Relaxed crystal structures

LiYIn2 (Fm-3m), relaxed in r2SCAN:
{"group": "Fm-3m", "cell": {"a": 7.231}, "sites": [["Y", "4a", 0, 0, 0], ["Li", "4b", 0.5, 0.5, 0.5], ["In", "8c", 0.25, 0.25, 0.25]]}

Y2H3O (P-4m2), relaxed in r2SCAN:
{"group": "P-4m2", "cell": {"a": 3.712, "c": 5.346}, "sites": [["Y", "2g", 0, 0.5, 0.2377], ["O", "1a", 0, 0, 0], ["H", "1b", 0.5, 0.5, 0], ["H", "1c", 0.5, 0.5, 0.5], ["H", "1d", 0, 0, 0.5]]}

LiYAl2 (Fm-3m), relaxed in r2SCAN:
{"group": "Fm-3m", "cell": {"a": 6.864}, "sites": [["Y", "4a", 0, 0, 0], ["Li", "4b", 0.5, 0.5, 0.5], ["Al", "8c", 0.25, 0.25, 0.25]]}

LiYAl2 (P4/mmm), relaxed in r2SCAN:
{"group": "P4/mmm", "cell": {"a": 4.261, "c": 4.454}, "sites": [["Y", "1a", 0, 0, 0], ["Li", "1c", 0.5, 0.5, 0], ["Al", "2e", 0, 0.5, 0.5]]}

LiYTl2 (Fm-3m), relaxed in r2SCAN:
{"group": "Fm-3m", "cell": {"a": 7.295}, "sites": [["Y", "4a", 0, 0, 0], ["Li", "4b", 0.5, 0.5, 0.5], ["Tl", "8c", 0.25, 0.25, 0.25]]}

YMgCdIn (F-43m), relaxed in PBEsol:
{"group": "F-43m", "cell": {"a": 7.165}, "sites": [["Y", "4a", 0, 0, 0], ["Mg", "4b", 0.5, 0.5, 0.5], ["Cd", "4c", 0.25, 0.25, 0.25], ["In", "4d", 0.75, 0.75, 0.75]]}

NaYTl2 (Fm-3m), relaxed in r2SCAN:
{"group": "Fm-3m", "cell": {"a": 7.495}, "sites": [["Y", "4a", 0, 0, 0], ["Na", "4b", 0.5, 0.5, 0.5], ["Tl", "8c", 0.25, 0.25, 0.25]]}

NaYTl2 (P4/mmm), relaxed in r2SCAN:
{"group": "P4/mmm", "cell": {"a": 5.276, "c": 3.802}, "sites": [["Y", "1a", 0, 0, 0], ["Na", "1c", 0.5, 0.5, 0], ["Tl", "2e", 0, 0.5, 0.5]]}

NaYTl2 (P4/mmm), relaxed in r2SCAN:
{"group": "P4/mmm", "cell": {"a": 5.232, "c": 3.857}, "sites": [["Na", "1a", 0, 0, 0], ["Y", "1c", 0.5, 0.5, 0], ["Tl", "2e", 0, 0.5, 0.5]]}

YMgHgIn (F-43m), relaxed in PBEsol:
{"group": "F-43m", "cell": {"a": 7.162}, "sites": [["Y", "4a", 0, 0, 0], ["Mg", "4b", 0.5, 0.5, 0.5], ["Hg", "4c", 0.25, 0.25, 0.25], ["In", "4d", 0.75, 0.75, 0.75]]}

YCd2In (Fm-3m), relaxed in PBEsol:
{"group": "Fm-3m", "cell": {"a": 7.148}, "sites": [["Y", "4a", 0, 0, 0], ["In", "4b", 0.5, 0.5, 0.5], ["Cd", "8c", 0.25, 0.25, 0.25]]}

LiYIn2 (Cmcm), relaxed in PBEsol:
{"group": "Cmcm", "cell": {"a": 6.918, "b": 10.717, "c": 4.823}, "sites": [["Y", "4c", 0, 0.3466, 0.25], ["Li", "4c", 0, 0.847, 0.25], ["In", "8g", 0.2267, 0.0908, 0.25]]}

CaYCdIn (F-43m), relaxed in PBEsol:
{"group": "F-43m", "cell": {"a": 7.463}, "sites": [["Y", "4a", 0, 0, 0], ["Ca", "4b", 0.5, 0.5, 0.5], ["Cd", "4c", 0.25, 0.25, 0.25], ["In", "4d", 0.75, 0.75, 0.75]]}

CaYCdTl (F-43m), relaxed in r2SCAN:
{"group": "F-43m", "cell": {"a": 7.566}, "sites": [["Y", "4a", 0, 0, 0], ["Ca", "4b", 0.5, 0.5, 0.5], ["Cd", "4c", 0.25, 0.25, 0.25], ["Tl", "4d", 0.75, 0.75, 0.75]]}
